Relaxed structures from a DFT study of an adlayer of SiH3 on Mo/Si-terminated tetragonal MoSi2(110)

They can include metastable forms and reference structures, such as a clean host or a free molecule. Learned potentials proposed many of the starting structures, and made any amorphous part.

A slab (H21Mo28Si63), relaxed in rev-vdW-DF2 with the first 42 atoms held:
112
Lattice="12.0174 0 0 -6.0044 10.4182 0 0 0 25" pbc="T T F"
Si 10.746 0.245 6
Mo 8.155 0.744 6
Si 5.564 1.243 6
Si 3.021 1.733 6
Mo 0.43 2.232 6
Si 9.857 2.732 6
Si 7.314 3.222 6
Mo 4.723 3.721 6
Si 2.132 4.22 6
Si -0.411 4.71 6
Mo -3.002 5.209 6
Si 6.424 5.708 6
Si 3.881 6.198 6
Mo 1.29 6.697 6
Si -1.301 7.197 6
Si -3.844 7.686 6
Mo 5.583 8.186 6
Si 2.992 8.685 6
Si 0.449 9.175 6
Mo -2.142 9.674 6
Si -4.733 10.173 6
Mo 0 0 8.274
Si 9.426 0.499 8.274
Si 6.884 0.989 8.274
Mo 4.293 1.488 8.274
Si 1.702 1.988 8.274
Si -0.841 2.477 8.274
Mo 8.585 2.977 8.274
Si 5.994 3.476 8.274
Si 3.451 3.966 8.274
Mo 0.86 4.465 8.274
Si -1.731 4.964 8.274
Si 7.744 5.454 8.274
Mo 5.153 5.953 8.274
Si 2.562 6.452 8.274
Si 0.019 6.942 8.274
Mo -2.572 7.441 8.274
Si 6.854 7.941 8.274
Si 4.312 8.431 8.274
Mo 1.721 8.93 8.274
Si -0.871 9.429 8.274
Si -3.413 9.919 8.274
Si 10.719 0.255 10.535
Mo 8.136 0.757 10.549
Mo 0.435 2.235 10.541
Mo -2.988 5.218 10.543
Si 6.444 5.709 10.54
Si 3.871 6.21 10.548
Mo 5.57 8.197 10.546
Si 0.449 9.178 10.521
Mo -2.145 9.678 10.546
Si -4.738 10.185 10.519
Si 5.574 1.255 10.553
Si 3 1.747 10.563
Si 9.868 2.741 10.551
Si 7.304 3.239 10.561
Mo 4.731 3.721 10.552
Si 2.141 4.215 10.551
Si -0.424 4.718 10.57
Mo 1.3 6.703 10.561
Si -1.291 7.188 10.564
Si -3.853 7.688 10.559
Si 3.009 8.69 10.563
Mo 4.275 1.44 12.744
Mo 8.573 2.974 12.736
Mo 0.845 4.469 12.734
Mo 5.152 5.947 12.714
Mo 1.731 8.933 12.736
Si -0.813 9.358 12.73
Si -3.506 9.879 12.712
Mo 6.009 10.404 12.709
Si 9.45 0.492 12.768
Si -0.879 2.43 12.779
Si 3.414 3.92 12.758
Si 7.732 5.446 12.758
Si 0 6.92 12.789
Mo -2.578 7.509 12.776
Si 6.866 7.888 12.791
Si 6.825 0.902 12.867
Si 5.998 3.41 12.895
Si 2.593 6.319 12.885
Si 4.281 8.377 12.887
Si 1.707 1.915 12.981
Si -1.704 4.845 13.008
H 0.284 0.08 14.533
H 5.008 6.134 14.548
H 4.303 1.532 14.596
H 8.689 3.122 14.596
H 0.716 4.595 14.582
H -2.869 7.506 14.612
H 1.653 9.101 14.593
Si -2.05 10.298 14.71
Si 7.773 1.773 14.861
Si 1.171 3.038 14.94
Si 5.53 4.602 14.894
Si -2.151 6.034 14.944
Si 2.06 7.515 14.853
Si 5.248 9.256 14.884
H 6.584 2.288 15.632
H 3.375 7.563 15.59
H -0.932 9.776 15.575
H -3.288 10.268 15.568
H 6.761 4.899 15.685
H -0.947 6.408 15.746
H 6.118 8.357 15.712
H 8.627 0.974 15.788
H -0.004 2.59 15.758
H 2.331 3.331 15.841
H 4.443 4.138 15.808
H 0.997 7.106 15.817
H 4.28 9.963 15.776
H 8.801 5.542 15.87

A slab (H21Mo28Si63), relaxed in rev-vdW-DF2 with the first 42 atoms held:
112
Lattice="12.0174 0 0 -6.0044 10.4182 0 0 0 25" pbc="T T F"
Si 10.746 0.245 6
Mo 8.155 0.744 6
Si 5.564 1.243 6
Si 3.021 1.733 6
Mo 0.43 2.232 6
Si 9.857 2.732 6
Si 7.314 3.222 6
Mo 4.723 3.721 6
Si 2.132 4.22 6
Si -0.411 4.71 6
Mo -3.002 5.209 6
Si 6.424 5.708 6
Si 3.881 6.198 6
Mo 1.29 6.697 6
Si -1.301 7.197 6
Si -3.844 7.686 6
Mo 5.583 8.186 6
Si 2.992 8.685 6
Si 0.449 9.175 6
Mo -2.142 9.674 6
Si -4.733 10.173 6
Mo 0 0 8.274
Si 9.426 0.499 8.274
Si 6.884 0.989 8.274
Mo 4.293 1.488 8.274
Si 1.702 1.988 8.274
Si -0.841 2.477 8.274
Mo 8.585 2.977 8.274
Si 5.994 3.476 8.274
Si 3.451 3.966 8.274
Mo 0.86 4.465 8.274
Si -1.731 4.964 8.274
Si 7.744 5.454 8.274
Mo 5.153 5.953 8.274
Si 2.562 6.452 8.274
Si 0.019 6.942 8.274
Mo -2.572 7.441 8.274
Si 6.854 7.941 8.274
Si 4.312 8.431 8.274
Mo 1.721 8.93 8.274
Si -0.871 9.429 8.274
Si -3.413 9.919 8.274
Si 10.752 0.247 10.524
Si 5.559 1.248 10.529
Si 2.996 1.738 10.545
Si 7.311 3.227 10.517
Mo 4.717 3.73 10.546
Si 2.125 4.236 10.529
Si 6.441 5.71 10.545
Mo 1.305 6.712 10.546
Si -1.281 7.199 10.542
Mo 8.153 0.75 10.552
Mo 0.416 2.241 10.557
Si 9.873 2.743 10.557
Si -0.425 4.727 10.563
Mo -2.994 5.208 10.553
Si 3.866 6.214 10.567
Si -3.844 7.701 10.553
Mo 5.595 8.178 10.568
Si 3.003 8.678 10.559
Si 0.441 9.178 10.559
Mo -2.147 9.693 10.556
Si -4.716 10.175 10.567
Si 9.491 0.423 12.729
Si 6.809 0.957 12.734
Mo 8.564 2.93 12.74
Si 6.045 3.445 12.711
Si 3.355 3.922 12.737
Mo 0.846 4.465 12.73
Mo 5.148 5.906 12.747
Mo -2.571 7.438 12.719
Mo -5.995 10.411 12.735
Mo 4.315 1.542 12.752
Si 1.705 1.962 12.786
Si 7.729 5.415 12.776
Si 0.003 6.932 12.766
Si 4.289 8.402 12.789
Mo 1.717 8.993 12.777
Si -0.856 9.378 12.798
Si -0.899 2.385 12.902
Si -1.717 4.898 12.909
Si 6.888 7.819 12.899
Si -3.439 9.868 12.918
Si 2.573 6.359 13.007
H 11.911 0.12 14.602
H 4.638 1.478 14.575
H 8.522 3.034 14.605
H 0.984 4.576 14.588
H 5.233 5.982 14.62
H -2.738 7.615 14.554
H 1.442 8.998 14.614
Si 8.283 1.375 14.724
Si 4.797 4.378 14.733
Si 3.487 0.316 14.907
Si 0.02 3.262 14.877
Si -2.259 6.073 14.9
Si 6.337 8.971 14.876
Si 2.123 7.511 14.958
H 9.441 0.885 15.557
H 7.072 1.268 15.608
H 5.889 3.789 15.58
H 3.556 4.384 15.59
H -1.126 3.828 15.673
H 8.616 5.59 15.742
H -4.404 9.069 15.668
H -1.663 9.826 15.74
H 2.555 1.081 15.791
H 0.878 2.448 15.787
H -1.082 6.368 15.772
H 3.308 7.89 15.786
H 5.251 8.521 15.792
H 1.031 7.022 15.852

A slab (H21Mo28Si63), relaxed in rev-vdW-DF2 with the first 42 atoms held:
112
Lattice="12.0174 0 0 -6.0044 10.4182 0 0 0 25" pbc="T T F"
Si 10.746 0.245 6
Mo 8.155 0.744 6
Si 5.564 1.243 6
Si 3.021 1.733 6
Mo 0.43 2.232 6
Si 9.857 2.732 6
Si 7.314 3.222 6
Mo 4.723 3.721 6
Si 2.132 4.22 6
Si -0.411 4.71 6
Mo -3.002 5.209 6
Si 6.424 5.708 6
Si 3.881 6.198 6
Mo 1.29 6.697 6
Si -1.301 7.197 6
Si -3.844 7.686 6
Mo 5.583 8.186 6
Si 2.992 8.685 6
Si 0.449 9.175 6
Mo -2.142 9.674 6
Si -4.733 10.173 6
Mo 0 0 8.274
Si 9.426 0.499 8.274
Si 6.884 0.989 8.274
Mo 4.293 1.488 8.274
Si 1.702 1.988 8.274
Si -0.841 2.477 8.274
Mo 8.585 2.977 8.274
Si 5.994 3.476 8.274
Si 3.451 3.966 8.274
Mo 0.86 4.465 8.274
Si -1.731 4.964 8.274
Si 7.744 5.454 8.274
Mo 5.153 5.953 8.274
Si 2.562 6.452 8.274
Si 0.019 6.942 8.274
Mo -2.572 7.441 8.274
Si 6.854 7.941 8.274
Si 4.312 8.431 8.274
Mo 1.721 8.93 8.274
Si -0.871 9.429 8.274
Si -3.413 9.919 8.274
Si 10.746 0.248 10.522
Mo 8.152 0.749 10.546
Si 5.559 1.255 10.519
Si 2.994 1.743 10.535
Mo 0.411 2.245 10.549
Mo 4.728 3.723 10.541
Mo 1.304 6.706 10.543
Si -1.281 7.197 10.54
Si -3.854 7.698 10.549
Mo -2.155 9.686 10.546
Si 9.867 2.743 10.552
Si 7.293 3.235 10.562
Si 2.144 4.229 10.551
Si -0.421 4.728 10.56
Mo -2.994 5.21 10.551
Si 6.434 5.703 10.55
Si 3.869 6.206 10.569
Mo 5.593 8.191 10.56
Si 3.002 8.676 10.565
Si 0.439 9.176 10.558
Si -4.716 10.178 10.564
Mo 0.011 0.005 12.737
Si 9.483 0.427 12.733
Si 6.792 0.948 12.712
Mo 4.289 1.473 12.709
Mo 8.568 2.927 12.742
Mo 0.847 4.463 12.735
Mo 5.138 5.955 12.732
Mo -2.572 7.436 12.714
Si 1.725 1.982 12.768
Si 3.414 3.917 12.78
Si 7.707 5.408 12.757
Si 0.008 6.935 12.758
Si 4.295 8.407 12.789
Mo 1.715 8.996 12.775
Si -0.859 9.376 12.791
Si -0.901 2.39 12.862
Si -1.727 4.899 12.893
Si 6.885 7.804 12.892
Si -3.444 9.865 12.883
Si 6.001 3.404 12.979
Si 2.59 6.333 13.01
H 4.574 1.574 14.531
H -2.709 7.624 14.549
H -0.068 0.165 14.594
H 8.598 3.021 14.596
H 0.957 4.616 14.594
H 5.017 6.084 14.581
H 1.428 8.995 14.61
Si 8.245 1.374 14.713
Si 3.526 0.331 14.884
Si 0.048 3.261 14.857
Si 5.467 4.527 14.939
Si -2.191 6.089 14.893
Si 2.147 7.523 14.945
Si 6.365 9.002 14.856
H 9.359 0.85 15.581
H 7.007 1.351 15.571
H -1.149 3.767 15.621
H -4.333 9.068 15.585
H -0.955 6.381 15.68
H 3.354 7.9 15.741
H -1.609 9.851 15.712
H 2.56 1.04 15.777
H 0.901 2.465 15.787
H 4.293 4.077 15.757
H 6.629 4.817 15.839
H 8.741 5.627 15.81
H 5.307 8.59 15.823
H 1.085 7.035 15.876

A slab (H21Mo28Si63), relaxed in rev-vdW-DF2 with the first 42 atoms held:
112
Lattice="12.0174 0 0 -6.0044 10.4182 0 0 0 25" pbc="T T F"
Si 10.746 0.245 6
Mo 8.155 0.744 6
Si 5.564 1.243 6
Si 3.021 1.733 6
Mo 0.43 2.232 6
Si 9.857 2.732 6
Si 7.314 3.222 6
Mo 4.723 3.721 6
Si 2.132 4.22 6
Si -0.411 4.71 6
Mo -3.002 5.209 6
Si 6.424 5.708 6
Si 3.881 6.198 6
Mo 1.29 6.697 6
Si -1.301 7.197 6
Si -3.844 7.686 6
Mo 5.583 8.186 6
Si 2.992 8.685 6
Si 0.449 9.175 6
Mo -2.142 9.674 6
Si -4.733 10.173 6
Mo 0 0 8.274
Si 9.426 0.499 8.274
Si 6.884 0.989 8.274
Mo 4.293 1.488 8.274
Si 1.702 1.988 8.274
Si -0.841 2.477 8.274
Mo 8.585 2.977 8.274
Si 5.994 3.476 8.274
Si 3.451 3.966 8.274
Mo 0.86 4.465 8.274
Si -1.731 4.964 8.274
Si 7.744 5.454 8.274
Mo 5.153 5.953 8.274
Si 2.562 6.452 8.274
Si 0.019 6.942 8.274
Mo -2.572 7.441 8.274
Si 6.854 7.941 8.274
Si 4.312 8.431 8.274
Mo 1.721 8.93 8.274
Si -0.871 9.429 8.274
Si -3.413 9.919 8.274
Si 3.027 1.735 10.524
Si 9.852 2.736 10.529
Si 7.289 3.226 10.545
Si -0.414 4.715 10.517
Mo 9.009 5.218 10.546
Si 6.417 5.725 10.528
Si -1.284 7.198 10.545
Mo 5.597 8.2 10.546
Si 3.011 8.687 10.542
Si 10.738 0.248 10.559
Mo 8.149 0.763 10.556
Si 5.581 1.245 10.567
Mo 0.428 2.238 10.552
Mo 4.708 3.729 10.557
Si 2.148 4.231 10.558
Si 3.867 6.214 10.563
Mo 1.298 6.695 10.553
Si -3.859 7.702 10.567
Si 0.448 9.189 10.553
Mo -2.13 9.666 10.568
Si -4.722 10.166 10.559
Mo 4.302 1.48 12.735
Si 1.766 1.91 12.728
Si -0.916 2.445 12.735
Mo 0.84 4.418 12.74
Si -1.679 4.933 12.71
Si 7.647 5.409 12.736
Mo 5.137 5.953 12.729
Mo -2.578 7.393 12.747
Mo 1.722 8.926 12.717
Mo -0.003 0.062 12.776
Si 9.441 0.447 12.798
Mo 8.607 3.03 12.752
Si 5.997 3.45 12.784
Si 0.003 6.902 12.776
Si 4.295 8.419 12.765
Si -3.436 9.889 12.79
Si 6.86 0.937 12.918
Si 3.395 3.872 12.906
Si 2.575 6.387 12.91
Si -0.838 9.306 12.9
Si 6.865 7.848 13.006
H 1.558 9.107 14.55
H 11.728 0.064 14.612
H 4.192 1.611 14.603
H 8.935 2.964 14.575
H 0.804 4.519 14.605
H 5.282 6.063 14.586
H -2.487 7.465 14.619
Si 0.565 2.86 14.724
Si -2.936 5.863 14.732
Si 4.618 0.043 14.877
Si 7.782 1.803 14.907
Si 4.313 4.753 14.879
Si 2.031 7.564 14.9
Si 6.418 8.999 14.958
H 1.73 2.371 15.548
H -0.641 2.749 15.614
H -1.844 5.268 15.573
H 7.844 5.878 15.595
H 5.896 0.139 15.669
H 8.637 0.892 15.737
H 3.173 5.32 15.681
H 0.884 7.088 15.74
H 6.852 2.567 15.794
H 5.172 3.934 15.784
H 3.204 7.859 15.776
H -4.418 9.386 15.785
H -2.471 10.017 15.796
H 5.328 8.505 15.854

A slab (H24Mo28Si64), relaxed in rev-vdW-DF2 with the first 42 atoms held:
116
Lattice="12.0174 0 0 -6.0044 10.4182 0 0 0 25" pbc="T T F"
Si 10.746 0.245 6
Mo 8.155 0.744 6
Si 5.564 1.243 6
Si 3.021 1.733 6
Mo 0.43 2.232 6
Si 9.857 2.732 6
Si 7.314 3.222 6
Mo 4.723 3.721 6
Si 2.132 4.22 6
Si -0.411 4.71 6
Mo -3.002 5.209 6
Si 6.424 5.708 6
Si 3.881 6.198 6
Mo 1.29 6.697 6
Si -1.301 7.197 6
Si -3.844 7.686 6
Mo 5.583 8.186 6
Si 2.992 8.685 6
Si 0.449 9.175 6
Mo -2.142 9.674 6
Si -4.733 10.173 6
Mo 0 0 8.274
Si 9.426 0.499 8.274
Si 6.884 0.989 8.274
Mo 4.293 1.488 8.274
Si 1.702 1.988 8.274
Si -0.841 2.477 8.274
Mo 8.585 2.977 8.274
Si 5.994 3.476 8.274
Si 3.451 3.966 8.274
Mo 0.86 4.465 8.274
Si -1.731 4.964 8.274
Si 7.744 5.454 8.274
Mo 5.153 5.953 8.274
Si 2.562 6.452 8.274
Si 0.019 6.942 8.274
Mo -2.572 7.441 8.274
Si 6.854 7.941 8.274
Si 4.312 8.431 8.274
Mo 1.721 8.93 8.274
Si -0.871 9.429 8.274
Si -3.413 9.919 8.274
Si 3.009 1.74 10.548
Mo 0.415 2.247 10.547
Mo 4.72 3.724 10.519
Si 2.137 4.227 10.546
Si -0.437 4.72 10.544
Mo -3.003 5.222 10.514
Si 6.436 5.705 10.548
Mo 5.583 8.171 10.51
Mo -2.143 9.672 10.524
Si 10.735 0.252 10.562
Mo 8.168 0.753 10.564
Si 5.576 1.244 10.553
Si 9.868 2.74 10.571
Si 7.306 3.229 10.552
Si 3.871 6.203 10.569
Mo 1.291 6.702 10.562
Si -1.304 7.208 10.587
Si -3.849 7.694 10.565
Si 3.006 8.68 10.556
Si 0.438 9.175 10.551
Si -4.723 10.164 10.552
Mo 4.284 1.503 12.73
Mo 0.864 4.452 12.731
Mo 1.715 8.919 12.731
Mo 6.031 10.37 12.715
Si 6.878 0.978 12.792
Si 1.709 1.933 12.78
Mo 8.579 3.024 12.757
Si 6.024 3.462 12.831
Si 3.409 3.935 12.781
Si -1.729 4.966 12.798
Si 7.722 5.44 12.804
Mo 5.16 5.927 12.752
Si -0.016 6.917 12.811
Mo -2.602 7.449 12.825
Si 6.85 7.939 12.842
Si 4.347 8.401 12.777
Si -3.442 9.92 12.796
Si 9.478 0.344 12.936
Si -0.864 2.406 12.895
Si 2.582 6.389 12.936
Si -0.805 9.481 12.93
H 3.968 0.969 14.399
H 1.178 4.601 14.537
H 5.263 6.401 14.469
H 8.468 3.16 14.601
H 1.65 9.046 14.582
H -0.675 9.545 14.635
Si 8.945 1.568 14.87
Si 0.241 3.252 14.885
Si 2.228 7.525 14.941
Si -1.877 8.534 15.018
Si 4.753 4.845 15.14
H 7.529 5.524 15.092
Si -3.17 6.275 15.111
Si 4.62 2.433 15.169
Si 6.179 9.69 15.212
H 6.683 8.28 15.473
H 10.224 1.739 15.638
H 1.16 2.349 15.635
H 3.355 5.23 15.597
H -2.173 5.301 15.648
H 3.49 7.884 15.654
H 7.877 1.081 15.793
H 5.832 1.838 15.825
H -2.678 9.533 15.787
H -0.708 3.869 15.857
H 1.181 7.066 15.9
H -0.988 7.756 15.945
H 1.101 0.118 16.034
H 4.872 9.702 15.955
H 3.508 2.252 16.169
H 5.635 5.205 16.307
H -3.393 7.245 16.261

A slab (H24Mo28Si64), relaxed in rev-vdW-DF2 with the first 42 atoms held:
116
Lattice="12.0174 0 0 -6.0044 10.4182 0 0 0 25" pbc="T T F"
Si 10.746 0.245 6
Mo 8.155 0.744 6
Si 5.564 1.243 6
Si 3.021 1.733 6
Mo 0.43 2.232 6
Si 9.857 2.732 6
Si 7.314 3.222 6
Mo 4.723 3.721 6
Si 2.132 4.22 6
Si -0.411 4.71 6
Mo -3.002 5.209 6
Si 6.424 5.708 6
Si 3.881 6.198 6
Mo 1.29 6.697 6
Si -1.301 7.197 6
Si -3.844 7.686 6
Mo 5.583 8.186 6
Si 2.992 8.685 6
Si 0.449 9.175 6
Mo -2.142 9.674 6
Si -4.733 10.173 6
Mo 0 0 8.274
Si 9.426 0.499 8.274
Si 6.884 0.989 8.274
Mo 4.293 1.488 8.274
Si 1.702 1.988 8.274
Si -0.841 2.477 8.274
Mo 8.585 2.977 8.274
Si 5.994 3.476 8.274
Si 3.451 3.966 8.274
Mo 0.86 4.465 8.274
Si -1.731 4.964 8.274
Si 7.744 5.454 8.274
Mo 5.153 5.953 8.274
Si 2.562 6.452 8.274
Si 0.019 6.942 8.274
Mo -2.572 7.441 8.274
Si 6.854 7.941 8.274
Si 4.312 8.431 8.274
Mo 1.721 8.93 8.274
Si -0.871 9.429 8.274
Si -3.413 9.919 8.274
Si 10.729 0.248 10.544
Mo 8.153 0.757 10.521
Si 5.576 1.243 10.542
Si 3.011 1.743 10.529
Mo 0.423 2.236 10.52
Si 9.862 2.735 10.525
Si 7.316 3.22 10.544
Mo 4.717 3.723 10.54
Mo 5.594 8.184 10.542
Si 0.444 9.171 10.528
Mo -2.146 9.674 10.532
Si -4.725 10.171 10.526
Si 2.132 4.222 10.555
Si -0.422 4.71 10.578
Mo 9.017 5.204 10.563
Si 6.433 5.705 10.551
Si 3.874 6.203 10.587
Mo 1.295 6.691 10.596
Si -1.303 7.192 10.565
Si -3.844 7.69 10.589
Si 3.007 8.675 10.564
Mo -0.013 0.031 12.734
Mo 4.285 1.493 12.723
Mo 1.717 8.958 12.734
Si 9.394 0.446 12.789
Si 6.896 0.949 12.79
Si 1.717 1.949 12.758
Si -0.867 2.474 12.757
Mo 8.569 2.921 12.834
Si 6.003 3.452 12.766
Si 3.398 3.941 12.839
Mo 0.833 4.397 12.812
Mo 5.172 5.925 12.767
Si -0.021 6.984 12.805
Mo -2.553 7.5 12.84
Si 4.348 8.441 12.822
Si -0.825 9.476 12.78
Si -3.458 9.93 12.781
Si -1.767 4.944 12.873
Si 7.722 5.459 12.912
Si 6.832 7.986 12.856
Si 2.624 6.371 13.011
H 0.639 5.339 14.321
H 4.085 0.943 14.399
H 7.721 3.166 14.398
H 5.234 6.413 14.482
H 7.605 5.363 14.594
H 1.667 9.164 14.565
Si 2.243 7.622 14.933
Si -3.31 6.469 15.028
Si -0.134 0.625 15.068
Si -2.018 8.728 15.106
Si 8.972 2.212 15.223
Si 4.712 2.411 15.154
Si 0.647 3.702 15.181
Si 4.913 4.819 15.163
H -0.668 9.405 15.224
H 10.467 1.426 15.416
H 0.648 2.012 15.497
H 3.513 7.999 15.64
H -3.038 9.726 15.585
H 8.207 1.062 15.806
H 5.95 1.795 15.751
H 3.621 5.246 15.819
H -0.635 3.927 15.921
H -2.494 5.533 15.855
H 1.185 7.211 15.914
H 7.704 7.205 15.879
H 3.633 2.202 16.186
H 1.738 3.908 16.186
H 5.992 5.108 16.178
H -1.929 7.757 16.284
H -0.001 0.003 16.435
H 9.18 3.172 16.354

A slab (H24Mo28Si64), relaxed in rev-vdW-DF2 with the first 42 atoms held:
116
Lattice="12.0174 0 0 -6.0044 10.4182 0 0 0 25" pbc="T T F"
Si 10.746 0.245 6
Mo 8.155 0.744 6
Si 5.564 1.243 6
Si 3.021 1.733 6
Mo 0.43 2.232 6
Si 9.857 2.732 6
Si 7.314 3.222 6
Mo 4.723 3.721 6
Si 2.132 4.22 6
Si -0.411 4.71 6
Mo -3.002 5.209 6
Si 6.424 5.708 6
Si 3.881 6.198 6
Mo 1.29 6.697 6
Si -1.301 7.197 6
Si -3.844 7.686 6
Mo 5.583 8.186 6
Si 2.992 8.685 6
Si 0.449 9.175 6
Mo -2.142 9.674 6
Si -4.733 10.173 6
Mo 0 0 8.274
Si 9.426 0.499 8.274
Si 6.884 0.989 8.274
Mo 4.293 1.488 8.274
Si 1.702 1.988 8.274
Si -0.841 2.477 8.274
Mo 8.585 2.977 8.274
Si 5.994 3.476 8.274
Si 3.451 3.966 8.274
Mo 0.86 4.465 8.274
Si -1.731 4.964 8.274
Si 7.744 5.454 8.274
Mo 5.153 5.953 8.274
Si 2.562 6.452 8.274
Si 0.019 6.942 8.274
Mo -2.572 7.441 8.274
Si 6.854 7.941 8.274
Si 4.312 8.431 8.274
Mo 1.721 8.93 8.274
Si -0.871 9.429 8.274
Si -3.413 9.919 8.274
Si 7.313 3.231 10.541
Mo 4.716 3.71 10.513
Si 2.139 4.227 10.542
Si -0.437 4.721 10.543
Mo -3.002 5.223 10.518
Si 6.44 5.71 10.549
Mo 5.588 8.178 10.51
Si 0.448 9.17 10.542
Mo -2.142 9.676 10.532
Si -4.726 10.166 10.54
Si 10.738 0.253 10.564
Mo 8.169 0.751 10.567
Si 5.579 1.241 10.555
Si 3.008 1.74 10.557
Mo 0.422 2.25 10.551
Si 9.872 2.743 10.573
Si 3.872 6.205 10.566
Mo 1.293 6.701 10.556
Si -1.306 7.201 10.579
Si -3.851 7.687 10.587
Si 3.014 8.677 10.563
Mo 8.571 3.006 12.749
Mo 0.863 4.455 12.723
Mo 5.135 5.916 12.717
Mo 1.715 8.918 12.742
Mo 6.026 10.385 12.707
Si 6.872 0.968 12.808
Mo 4.297 1.499 12.771
Si 1.704 1.953 12.799
Si 6.019 3.473 12.751
Si 3.422 3.939 12.783
Si -1.743 4.966 12.794
Si -0.017 6.903 12.803
Mo -2.58 7.488 12.845
Si 4.358 8.382 12.819
Si -0.813 9.437 12.79
Si -3.494 9.896 12.779
Si 9.484 0.343 12.91
Si -0.869 2.408 12.902
Si 2.598 6.381 12.946
Si 6.811 7.916 12.867
Si 7.671 5.424 12.954
H 3.805 0.701 14.277
H 1.149 4.611 14.534
H 8.459 3.153 14.588
H 1.572 9.064 14.582
H 7.561 5.364 14.672
Si 8.92 1.563 14.855
Si 0.155 3.318 14.892
Si 2.044 7.5 14.927
Si -3.23 6.346 15.04
Si 4.719 5.306 15.089
Si -1.932 8.63 15.121
H -0.637 9.43 15.082
Si 4.589 2.189 15.157
Si 5.885 9.765 15.224
H 5.251 3.694 15.395
H 10.201 1.739 15.624
H 3.333 4.99 15.611
H 6.504 8.455 15.633
H 1.038 2.442 15.71
H -2.388 5.339 15.746
H -2.926 9.572 15.736
H 4.472 9.605 15.73
H 7.848 1.093 15.783
H -0.827 3.99 15.792
H 0.898 7.003 15.751
H 3.22 7.771 15.812
H 5.626 1.492 15.987
H 3.404 2.386 16.048
H -4.032 7.093 16.063
H 0.495 0.353 16.156
H -1.585 7.638 16.219
H 5.456 5.803 16.307

A slab (H24Mo28Si64), relaxed in rev-vdW-DF2 with the first 42 atoms held:
116
Lattice="12.0174 0 0 -6.0044 10.4182 0 0 0 25" pbc="T T F"
Si 10.746 0.245 6
Mo 8.155 0.744 6
Si 5.564 1.243 6
Si 3.021 1.733 6
Mo 0.43 2.232 6
Si 9.857 2.732 6
Si 7.314 3.222 6
Mo 4.723 3.721 6
Si 2.132 4.22 6
Si -0.411 4.71 6
Mo -3.002 5.209 6
Si 6.424 5.708 6
Si 3.881 6.198 6
Mo 1.29 6.697 6
Si -1.301 7.197 6
Si -3.844 7.686 6
Mo 5.583 8.186 6
Si 2.992 8.685 6
Si 0.449 9.175 6
Mo -2.142 9.674 6
Si -4.733 10.173 6
Mo 0 0 8.274
Si 9.426 0.499 8.274
Si 6.884 0.989 8.274
Mo 4.293 1.488 8.274
Si 1.702 1.988 8.274
Si -0.841 2.477 8.274
Mo 8.585 2.977 8.274
Si 5.994 3.476 8.274
Si 3.451 3.966 8.274
Mo 0.86 4.465 8.274
Si -1.731 4.964 8.274
Si 7.744 5.454 8.274
Mo 5.153 5.953 8.274
Si 2.562 6.452 8.274
Si 0.019 6.942 8.274
Mo -2.572 7.441 8.274
Si 6.854 7.941 8.274
Si 4.312 8.431 8.274
Mo 1.721 8.93 8.274
Si -0.871 9.429 8.274
Si -3.413 9.919 8.274
Si 3.028 1.736 10.54
Mo 4.724 3.721 10.523
Si 2.15 4.225 10.543
Si -0.42 4.724 10.517
Mo -3.001 5.215 10.535
Si 6.422 5.707 10.521
Si -3.858 7.699 10.544
Mo 5.577 8.183 10.51
Mo -2.162 9.676 10.496
Si 10.737 0.247 10.572
Mo 8.166 0.756 10.57
Si 5.567 1.227 10.566
Mo 0.417 2.246 10.551
Si 9.855 2.729 10.567
Si 7.308 3.213 10.577
Si 3.866 6.211 10.56
Mo 1.292 6.701 10.56
Si -1.291 7.227 10.569
Si 2.996 8.687 10.56
Si 0.418 9.184 10.591
Si -4.72 10.169 10.569
Si 1.754 1.922 12.735
Mo 0.869 4.443 12.715
Si -1.661 4.944 12.728
Si 7.662 5.458 12.696
Mo 5.156 5.95 12.732
Mo -2.622 7.402 12.748
Mo 1.717 8.912 12.745
Si 6.826 0.904 12.784
Mo 4.294 1.522 12.767
Si -0.87 2.422 12.823
Mo 8.578 3.06 12.818
Si 3.425 3.952 12.78
Si -0.025 6.977 12.793
Si 6.849 7.959 12.819
Si 4.334 8.419 12.776
Si -3.355 9.895 12.799
Mo -5.966 10.397 12.751
Si 6.023 3.468 12.853
Si 2.581 6.386 12.921
Si 9.468 0.357 12.979
Si -0.852 9.411 13.418
H 5.333 6.466 14.428
H 3.869 1.182 14.47
H 1.044 4.642 14.541
H -2.817 7.49 14.576
H 1.716 9.042 14.589
H 8.273 2.99 14.651
Si -2.873 5.791 14.716
Si 0.567 3.041 14.771
Si 8.93 1.477 14.938
Si 2.288 7.521 14.936
Si 4.798 4.911 15.121
Si 4.756 2.511 15.199
Si 6.345 9.625 15.218
H 1.704 2.336 15.447
H 6.837 8.202 15.428
H 7.891 5.636 15.524
H 3.397 5.267 15.594
H -1.732 5.425 15.621
H 3.571 7.888 15.61
H 6.045 1.962 15.719
H 7.838 0.884 15.759
H 10.086 1.775 15.827
H -0.474 3.24 15.819
Si -1.005 9.238 15.766
H 1.268 7.068 15.924
H 1.365 0.016 15.957
H 5.094 9.683 16.051
H -0.924 7.797 16.161
H -2.344 9.752 16.192
H 3.785 2.305 16.332
H 5.687 5.288 16.277
H 0.061 9.968 16.526
